Relaxed surfaces of CuPtNiTe3 (C2/m)

Miller indices refer to the conventional cell with roughly a = 20.4 Å, b = 3.9 Å, c = 7.0 Å, beta = 108.9°. A slab's termination, or an adsorbate's site, needn't be the most stable one. Unless it was free, the lattice is the bulk crystal's, which may come from another functional.

A (001) slab (4 Cu, 4 Ni, 4 Pt and 12 Te atoms), relaxed in r2SCAN+rVV10:
24
Lattice="3.8992 0 0 1.9496 10.2693 0 0 0 24.931" pbc="T T F"
Te 1.951 3.53 7.162
Te 1.949 10.152 7.183
Te 3.898 7.024 7.343
Pt 1.949 1.182 8.316
Cu 3.901 4.684 8.405
Ni 1.949 8.045 8.482
Cu 3.899 0.029 9.828
Ni 3.899 6.898 9.845
Pt 1.95 3.536 9.852
Te 1.949 7.964 10.984
Te 1.949 1.211 11.054
Te 3.9 4.757 11.106
Te 3.899 2.228 13.825
Te 1.95 5.774 13.877
Te 3.899 9.29 13.947
Ni 3.9 0.087 15.086
Pt 1.949 3.45 15.079
Cu 3.9 6.956 15.103
Ni 3.9 9.21 16.449
Cu 3.897 2.301 16.526
Pt 1.95 5.803 16.615
Te 1.95 10.23 17.588
Te 3.899 7.103 17.748
Te 1.948 3.455 17.769

A (10-1) slab (6 Cu, 6 Ni, 6 Pt and 18 Te atoms), relaxed in r2SCAN+rVV10:
36
Lattice="3.8992 0 0 0 19.4248 0 0 0 27.8074" pbc="T T F"
Te 0 10.566 7.685
Cu 1.95 12.073 7.985
Te 1.95 14.527 8.603
Te 0 17.541 9.614
Pt 0 12.337 9.706
Ni 0 15.074 10.037
Te 1.95 1.621 10.714
Ni 1.95 13.728 11.064
Pt 1.95 18.456 11.083
Te 1.95 11.3 11.208
Te 0 4.854 12.007
Cu 0 16.899 12.146
Cu 0 2.291 12.277
Te 0 14.388 12.477
Te 1.95 7.806 12.93
Pt 1.95 0.761 13.288
Ni 1.95 5.396 13.471
Te 1.95 17.616 13.716
Te 0 11.095 14.092
Ni 0 3.89 14.337
Pt 0 8.526 14.519
Te 0 1.481 14.877
Te 1.95 14.323 15.331
Cu 1.95 6.996 15.53
Cu 1.95 11.813 15.662
Te 1.95 4.433 15.8
Te 0 17.411 16.599
Pt 0 10.255 16.724
Ni 0 14.984 16.743
Te 0 7.666 17.094
Ni 1.95 13.638 17.77
Pt 1.95 16.375 18.102
Te 1.95 11.17 18.193
Te 0 14.185 19.205
Cu 0 16.639 19.822
Te 1.95 18.146 20.122
